Relaxed structures from a DFT study of these cases:
- pseudomorphic Au on W(110)
- Au (Fm-3m)

They can include metastable forms and reference structures, such as a clean host or a free molecule. Learned potentials proposed many of the starting structures, and made any amorphous part.

Whole layers (AuW8), relaxed in r2SCAN+rVV10 with the first 2 atoms held:
9
Lattice="2.738 0 0 1.8254 2.5814 0 0 0 37.6" pbc="T T F"
W 0 0 2
W 0.913 1.291 4.236
W 2.738 0 6.476
W 3.649 1.292 8.71
W 2.735 0.002 10.951
W 3.647 1.294 13.184
W 2.73 0.006 15.42
W 3.633 1.303 17.606
Au 2.238 2.29 19.93

Whole layers (AuW8), relaxed in PBEsol with the first 2 atoms held:
9
Lattice="2.7319 0 0 1.8212 2.5756 0 0 0 37.5154" pbc="T T F"
W 0 0 1.996
W 0.911 1.288 4.226
W 1.822 2.575 6.46
W 0.912 1.287 8.688
W 1.822 2.575 10.925
W 0.911 1.287 13.153
W 2.729 0.002 15.384
W 3.63 1.297 17.568
Au 2.247 2.276 19.876

Whole layers (AuW8), relaxed in rev-vdW-DF2 with the first 2 atoms held:
9
Lattice="2.747 0 0 1.8314 2.5899 0 0 0 37.7237" pbc="T T F"
W 0 0 2.007
W 0.916 1.295 4.249
W 0 0 6.496
W 3.662 1.296 8.736
W 2.745 0.001 10.986
W 3.659 1.298 13.227
W 2.739 0.006 15.471
W 3.644 1.308 17.663
Au 2.264 2.284 20.009

Whole layers (AuW8), relaxed in RPBE with the first 2 atoms held:
9
Lattice="2.7691 0 0 1.8461 2.6108 0 0 0 38.0271" pbc="T T F"
W 0 0 2.023
W 0.923 1.305 4.284
W 2.768 0.001 6.549
W 3.689 1.308 8.807
W 2.764 0.004 11.074
W 3.685 1.311 13.332
W 2.757 0.009 15.594
W 3.671 1.321 17.8
Au 2.279 2.305 20.185

Whole layers (Au2W8), relaxed in r2SCAN+rVV10 with the first 2 atoms held:
10
Lattice="2.738 0 0 1.8254 2.5814 0 0 0 37.6" pbc="T T F"
W 0 0 2
W 0.913 1.291 4.236
W 0 0.001 6.476
W 3.651 1.292 8.709
W 0.002 0.002 10.951
W 0.916 1.293 13.185
W 2.737 0.007 15.418
W 3.629 1.313 17.619
Au 2.262 2.283 19.919
Au 1.792 0.689 22.324

Whole layers (Au2W8), relaxed in PBEsol with the first 2 atoms held:
10
Lattice="2.7319 0 0 1.8212 2.5756 0 0 0 37.5154" pbc="T T F"
W 0 0 1.995
W 0.911 1.288 4.226
W 2.731 0.001 6.459
W 3.64 1.29 8.687
W 2.729 0.003 10.924
W 3.64 1.291 13.153
W 2.723 0.009 15.381
W 3.61 1.314 17.579
Au 2.26 2.271 19.87
Au 1.786 0.681 22.252

Whole layers (Au2W8), relaxed in rev-vdW-DF2 with the first 2 atoms held:
10
Lattice="2.747 0 0 1.8314 2.5899 0 0 0 37.7237" pbc="T T F"
W 0 0 2.007
W 0.916 1.295 4.249
W 2.746 0.001 6.495
W 3.659 1.298 8.736
W 2.742 0.005 10.985
W 3.657 1.301 13.225
W 2.734 0.012 15.466
W 3.626 1.324 17.674
Au 2.271 2.284 19.995
Au 1.797 0.68 22.435

Whole layers (Au2W8), relaxed in RPBE with the first 2 atoms held:
10
Lattice="2.7691 0 0 1.8461 2.6108 0 0 0 38.0271" pbc="T T F"
W 0 0 2.023
W 0.923 1.305 4.284
W 2.768 0.002 6.549
W 3.69 1.309 8.808
W 2.766 0.004 11.075
W 3.689 1.31 13.335
W 2.76 0.009 15.594
W 3.661 1.33 17.818
Au 2.294 2.296 20.171
Au 1.841 0.661 22.681

Whole layers (Au3W8), relaxed in r2SCAN+rVV10 with the first 2 atoms held:
11
Lattice="2.738 0 0 1.8254 2.5814 0 0 0 37.6" pbc="T T F"
W 0 0 2
W 0.913 1.291 4.236
W 0.001 0.001 6.476
W 0.916 1.293 8.71
W 0.005 0.003 10.952
W 0.921 1.294 13.187
W 2.742 0.009 15.422
W 3.637 1.315 17.625
Au 2.245 2.296 19.922
Au 1.77 0.715 22.315
Au 2.333 2.265 24.752

Whole layers (Au3W8), relaxed in r2SCAN+rVV10 with the first 2 atoms held:
11
Lattice="2.738 0 0 1.8254 2.5814 0 0 0 37.6" pbc="T T F"
W 0 0 2
W 0.913 1.291 4.236
W 1.826 2.58 6.476
W 0.914 1.287 8.71
W 1.828 2.575 10.951
W 0.917 1.282 13.186
W 1.825 2.574 15.421
W 3.633 1.294 17.623
Au 2.245 2.268 19.921
Au 1.802 0.642 22.311
Au 3.135 1.63 24.743

Whole layers (Au3W8), relaxed in PBEsol with the first 2 atoms held:
11
Lattice="2.7319 0 0 1.8212 2.5756 0 0 0 37.5154" pbc="T T F"
W 0 0 1.995
W 0.911 1.288 4.226
W 1.821 2.574 6.459
W 0.91 1.285 8.687
W 1.821 2.571 10.923
W 0.911 1.281 13.153
W 4.546 2.572 15.382
W 3.614 1.298 17.582
Au 2.241 2.261 19.87
Au 1.767 0.656 22.244
Au 3.085 1.646 24.637

Whole layers (Au3W8), relaxed in rev-vdW-DF2 with the first 2 atoms held:
11
Lattice="2.747 0 0 1.8314 2.5899 0 0 0 37.7237" pbc="T T F"
W 0 0 2.007
W 0.916 1.295 4.249
W 1.832 2.589 6.495
W 0.916 1.294 8.736
W 1.832 2.587 10.984
W 0.918 1.291 13.226
W 2.744 0 15.468
W 3.639 1.31 17.679
Au 2.267 2.276 19.996
Au 1.821 0.652 22.419
Au 3.163 1.64 24.88

Whole layers (Au3W8), relaxed in RPBE with the first 2 atoms held:
11
Lattice="2.7691 0 0 1.8461 2.6108 0 0 0 38.0271" pbc="T T F"
W 0 0 2.023
W 0.923 1.305 4.284
W 2.769 0.002 6.548
W 3.692 1.309 8.806
W 2.769 0.005 11.073
W 3.694 1.312 13.332
W 2.765 0.012 15.592
W 3.669 1.333 17.818
Au 2.279 2.314 20.165
Au 1.863 0.682 22.645
Au 3.279 1.657 25.193

Whole layers (AuW8), relaxed in r2SCAN+rVV10 with the first 2 atoms held:
9
Lattice="2.738 0 0 1.8254 2.5814 0 0 0 37.6" pbc="T T F"
W 0 0 2
W 0.913 1.291 4.236
W 1.826 2.581 6.474
W 0.913 1.29 8.709
W 1.827 2.58 10.947
W 3.647 1.293 13.181
W 2.715 0.015 15.383
Au 1.258 1.045 17.728
W 2.691 1.969 20.044

Whole layers (AuW8), relaxed in r2SCAN+rVV10 with the first 2 atoms held:
9
Lattice="2.738 0 0 1.8254 2.5814 0 0 0 37.6" pbc="T T F"
W 0 0 2
W 0.913 1.291 4.236
W 2.737 0 6.475
W 0.912 1.29 8.71
W 1.826 2.58 10.948
W 3.647 1.292 13.184
W 2.72 0.011 15.387
Au 1.27 1.035 17.727
W 2.575 0.114 20.037

Whole layers (AuW8), relaxed in PBEsol with the first 2 atoms held:
9
Lattice="2.7319 0 0 1.8212 2.5756 0 0 0 37.5154" pbc="T T F"
W 0 0 1.996
W 0.911 1.288 4.226
W 2.731 0 6.457
W 0.911 1.287 8.687
W 1.823 2.574 10.921
W 3.639 1.29 13.15
W 2.712 0.014 15.348
Au 1.297 1.012 17.683
W 2.608 0.087 19.983

Whole layers (AuW8), relaxed in rev-vdW-DF2 with the first 2 atoms held:
9
Lattice="2.747 0 0 1.8314 2.5899 0 0 0 37.7237" pbc="T T F"
W 0 0 2.007
W 0.916 1.295 4.249
W 2.747 0 6.493
W 0.916 1.295 8.735
W 1.833 2.589 10.981
W 3.659 1.298 13.222
W 2.727 0.014 15.43
Au 1.309 1.015 17.791
W 2.626 0.086 20.12

Whole layers (AuW8), relaxed in RPBE with the first 2 atoms held:
9
Lattice="2.7691 0 0 1.8461 2.6108 0 0 0 38.0271" pbc="T T F"
W 0 0 2.023
W 0.923 1.305 4.284
W 1.846 2.61 6.547
W 0.924 1.304 8.807
W 1.849 2.607 11.07
W 3.69 1.305 13.331
W 2.751 0.011 15.554
Au 1.31 1.028 17.947
W 2.628 0.098 20.303
